Relaxed surfaces of Ti4C3Hg2In (R3m)

Miller indices refer to the conventional cell with roughly a = 3.1 Å, c = 53.4 Å. A slab's termination, or an adsorbate's site, needn't be the most stable one. Unless it was free, the lattice is the bulk crystal's, which may come from another functional.

A (0001) slab (3 C, 2 Hg, 1 In and 4 Ti atoms), relaxed in r2SCAN with the first 5 atoms held:
10
Lattice="3.1337 0 0 -1.5669 2.7139 0 0 0 29.3463" pbc="T T F"
Ti 0 0 12.112
C 1.567 0.905 13.293
Ti 0 1.809 14.469
C 0 0 15.833
Ti 1.567 0.905 16.831
In 0 0 7.298
Ti 1.567 0.905 9.742
C 0 1.809 10.763
Hg 0 1.809 19.177
Hg 0 1.809 22.118

A (01-18) slab (15 C, 10 Hg, 5 In and 20 Ti atoms), relaxed in r2SCAN with the first 18 atoms held:
50
Lattice="3.1337 0 0 0 18.932 0 0 0 27.039" pbc="T T F"
Ti 1.567 18.711 11.397
C 0 17.115 11.716
In 0 13.273 12.085
Ti 1.567 15.835 12.166
Ti 0 4.486 12.366
Hg 1.567 6.979 12.418
C 1.567 3.217 12.82
Ti 0 1.611 13.135
C 1.567 0.179 13.521
Hg 1.567 9.604 13.504
Ti 0 17.674 13.905
C 1.567 16.077 14.224
In 1.567 12.236 14.593
Ti 0 14.798 14.673
Ti 1.567 3.448 14.873
Hg 0 5.942 14.926
C 0 2.18 15.328
Ti 1.567 0.574 15.642
Hg 1.567 8.905 7.061
Ti 0 6.42 7.533
C 1.567 5.18 7.774
Hg 1.567 11.702 7.939
Ti 0 3.614 8.322
C 1.567 2.185 8.527
Ti 0 0.792 9.015
C 1.567 18.141 9.232
In 1.567 14.298 9.398
Ti 0 16.892 9.642
Hg 0 8.068 9.848
Ti 1.567 5.52 9.884
C 0 4.205 10.334
Ti 1.567 2.664 10.687
Hg 0 10.734 10.762
C 0 1.198 11.036
C 0 18.091 16.005
Hg 0 8.455 16.247
Ti 1.567 16.624 16.354
C 0 15.084 16.711
In 0 11.137 17.22
Ti 1.567 13.75 17.159
Ti 0 2.396 17.399
Hg 1.567 4.919 17.657
C 1.567 1.155 17.811
Ti 0 18.497 18.025
C 1.567 17.107 18.51
Ti 0 15.675 18.719
Hg 1.567 7.513 19.047
C 1.567 14.125 19.265
Ti 0 12.882 19.553
In 1.567 10.316 19.955

A (0001) slab (3 C, 2 Hg, 1 In and 4 Ti atoms), relaxed in r2SCAN with the first 5 atoms held:
10
Lattice="3.1337 0 0 -1.5669 2.7139 0 0 0 29.3534" pbc="T T F"
Ti 1.567 0.905 12.596
C 0 1.809 13.607
Ti 0 0 14.96
C 1.567 0.905 16.141
Ti 0 1.809 17.317
Hg 0 0 7.191
In 0 0 10.188
C 0 0 18.688
Ti 1.567 0.905 19.68
Hg 0 1.809 22.019

A (0 1 -1 11) slab (15 C, 10 Hg, 5 In and 20 Ti atoms), relaxed in r2SCAN with the first 17 atoms held:
50
Lattice="3.1337 0 0 1.5669 20.1263 0 0 0 25.9032" pbc="T T F"
Ti 3.134 16.115 10.925
Hg 3.134 9.766 11.476
Ti 3.134 3.488 12.068
C 1.567 2.172 12.361
Hg 1.567 5.955 12.431
Ti 3.134 0.54 12.473
C 3.134 19.197 12.678
In 3.134 12.242 12.884
Ti 1.567 17.723 12.88
C 3.134 16.099 12.997
Ti 1.567 14.773 13.284
Hg 1.567 8.424 13.835
Ti 1.567 2.146 14.427
C 3.134 0.83 14.719
Hg 3.134 4.613 14.79
Ti 3.134 19.324 14.832
C 1.567 17.855 15.037
Hg 1.567 8.52 7.391
Ti 3.134 5.989 7.516
C 1.567 4.734 7.595
Ti 3.134 3.106 7.947
C 1.567 1.666 7.98
In 3.134 14.976 8.023
Ti 3.134 0.221 8.296
C 3.134 18.758 8.315
Hg 1.567 11.17 8.614
Ti 1.567 17.463 8.559
Ti 1.567 4.81 9.732
C 3.134 3.45 10.016
Hg 3.134 7.342 10.03
Ti 1.567 1.875 10.18
C 3.134 0.377 10.349
In 1.567 13.595 10.376
Ti 3.134 19.041 10.546
C 1.567 17.426 10.648
Ti 3.134 16.367 15.185
In 1.567 10.836 15.342
C 1.567 14.791 15.341
Ti 3.134 13.415 15.613
Hg 3.134 7.035 16.488
Ti 3.134 0.744 16.806
Ti 1.567 17.999 17.084
C 3.134 19.6 17.067
Hg 1.567 3.135 17.318
Ti 1.567 15.114 17.409
C 3.134 16.559 17.387
C 3.134 13.498 17.754
In 3.134 9.611 17.911
Ti 1.567 12.232 17.879
Hg 1.567 5.569 18.915

A (0 1 -1 11) slab (15 C, 10 Hg, 5 In and 20 Ti atoms), relaxed in r2SCAN with the first 17 atoms held:
50
Lattice="3.1337 0 0 1.5669 20.1263 0 0 0 25.9433" pbc="T T F"
C 3.134 13.829 10.91
In 3.134 6.874 11.117
Ti 1.567 12.355 11.113
C 3.134 10.732 11.23
Ti 1.567 9.406 11.516
Hg 1.567 3.057 12.068
Ti 3.134 16.905 12.659
C 1.567 15.59 12.952
Hg 1.567 19.372 13.022
Ti 3.134 13.957 13.064
C 1.567 12.488 13.269
In 1.567 5.533 13.476
Ti 3.134 11.014 13.471
C 1.567 9.39 13.589
Ti 3.134 8.064 13.875
Hg 3.134 1.715 14.427
Ti 1.567 15.563 15.018
Hg 1.566 5.763 7.212
Hg 3.133 1.79 7.886
Ti 3.133 19.413 8.088
C 1.567 18.164 8.169
Ti 3.133 16.545 8.531
In 1.567 8.322 8.618
C 1.567 15.106 8.555
C 1.567 12.068 8.889
Ti 3.133 13.662 8.865
Ti 3.133 10.78 9.144
Hg 3.132 4.307 9.517
Ti 1.567 18.247 10.313
Hg 1.566 0.636 10.605
C 3.134 16.889 10.607
Ti 1.567 15.312 10.759
C 3.134 14.268 15.329
Ti 1.567 12.63 15.406
Hg 3.134 18.063 15.501
C 3.134 11.173 15.601
Ti 1.567 9.671 15.765
In 3.134 4.137 15.927
C 3.134 8.098 15.931
Ti 1.567 6.72 16.203
Hg 1.568 0.277 17.247
Ti 3.134 14.17 17.412
Ti 3.134 11.304 17.658
C 1.567 12.902 17.655
Hg 1.567 16.568 17.895
Ti 3.134 8.423 17.995
C 1.567 9.868 17.967
C 1.567 6.811 18.342
In 1.567 2.924 18.475
Ti 3.134 5.544 18.464

A (01-15) slab (12 C, 8 Hg, 4 In and 16 Ti atoms), relaxed in r2SCAN with the first 16 atoms held:
40
Lattice="3.1337 0 0 1.5669 18.0695 0 0 0 26.3584" pbc="T T F"
Ti 1.567 15.368 11.126
Ti 1.567 2.096 11.432
In 3.134 12.82 11.401
C 3.134 0.731 12.013
Hg 1.567 6.633 12.605
Ti 3.134 17.43 12.593
Ti 3.134 4.156 12.899
C 1.567 15.894 13.131
Hg 1.567 9.383 13.316
C 1.567 2.963 13.525
Ti 3.134 14.689 13.753
In 1.567 12.141 14.029
Ti 3.134 1.417 14.059
C 1.567 0.051 14.641
Hg 3.134 5.954 15.232
Ti 1.567 16.751 15.221
Hg 1.565 7.623 6.888
Hg 1.56 10.46 7.377
Ti 3.133 5.348 7.826
C 1.566 4.159 8.235
In 1.569 13.18 8.647
Ti 3.134 2.703 8.99
C 1.566 1.32 9.393
Hg 3.135 7.352 9.868
Ti 3.134 0.004 10.084
Ti 1.567 4.824 10.27
Hg 3.153 10.112 10.356
C 3.134 16.558 10.539
C 3.134 3.591 10.908
Ti 1.567 3.473 15.531
C 3.134 15.265 15.741
C 3.134 2.306 16.127
Hg 3.119 8.615 16.215
Ti 1.567 14.004 16.384
Ti 1.567 0.78 16.573
In 3.134 11.39 16.86
C 1.567 17.541 17.254
Ti 3.134 16.161 17.654
C 1.567 14.728 18.446
Ti 3.133 13.557 18.786

A (01-12) slab (12 C, 8 Hg, 4 In and 16 Ti atoms), relaxed in r2SCAN with the first 18 atoms held:
40
Lattice="3.1337 0 0 0 17.5875 0 0 0 27.4688" pbc="T T F"
Ti 1.567 4.247 11.606
Ti 0 17.045 12.02
Hg 1.567 8.909 12.088
C 0 2.984 12.385
Hg 1.567 11.734 12.38
Ti 0 6.504 12.749
In 1.567 14.567 12.673
Ti 1.567 1.716 13.163
C 1.567 5.417 13.546
C 0 0.277 13.924
Ti 0 3.968 14.306
Ti 1.567 16.766 14.72
Hg 0 8.629 14.788
C 1.567 2.705 15.084
Hg 0 11.455 15.08
Ti 1.567 6.224 15.448
In 0 14.288 15.373
Ti 0 1.437 15.863
Ti 0 6.851 7.596
C 1.567 5.751 8.106
Ti 0 4.447 9.113
Hg 0 9.143 9.162
Hg 0 11.921 9.356
C 1.567 3.156 9.711
In 0 14.765 9.847
Ti 1.567 6.759 10.036
Ti 0 1.965 10.593
C 0 5.636 10.869
C 1.567 0.549 11.267
C 0 5.139 16.199
C 1.567 0.053 16.602
Ti 1.567 3.72 16.878
Ti 0 16.497 17.43
Hg 1.567 8.377 17.61
C 0 2.529 17.752
Hg 1.567 11.222 18.165
In 1.567 14.062 18.308
Ti 1.567 1.233 18.353
C 0 17.533 19.367
Ti 1.567 16.452 19.913

A (10-11) slab (12 C, 8 Hg, 4 In and 16 Ti atoms), relaxed in r2SCAN with the first 19 atoms held:
40
Lattice="3.1337 0 0 -1.5669 17.5176 0 0 0 28.6171" pbc="T T F"
Hg 1.567 9.645 11.747
Ti 1.567 4.965 11.989
C 1.567 1.259 12.181
Ti 0 7.37 12.771
C 0 3.837 12.953
Ti 0 0.297 13.136
C 1.567 6.42 13.726
Ti 1.567 2.704 13.918
In 0 15.466 14.164
Hg 0 12.622 14.311
Hg 0 9.785 14.457
Ti 0 5.105 14.699
C 0 1.399 14.891
Ti 1.567 7.511 15.481
C 1.567 3.977 15.663
Ti 1.567 0.437 15.847
C 0 6.56 16.436
Ti 0 2.844 16.628
In 1.567 15.606 16.874
Ti 0 6.927 7.614
C 1.567 5.928 8.304
Hg 0 12.286 8.484
Hg 0 9.413 8.857
Ti 0 4.781 9.49
Ti 1.567 7.213 10.059
C 1.567 3.605 10.276
C 0 6.22 11.043
Ti 0 2.553 11.332
Hg 1.567 12.435 11.334
In 1.567 15.313 11.277
Ti 1.567 5.26 17.289
Hg 1.567 9.882 17.316
Hg 1.567 12.781 17.399
C 1.567 1.598 17.572
C 0 4.21 18.336
Ti 0 0.597 18.554
Ti 1.567 3.023 19.124
In 0 15.77 19.817
C 0 1.887 20.32
Ti 1.567 0.89 21.008
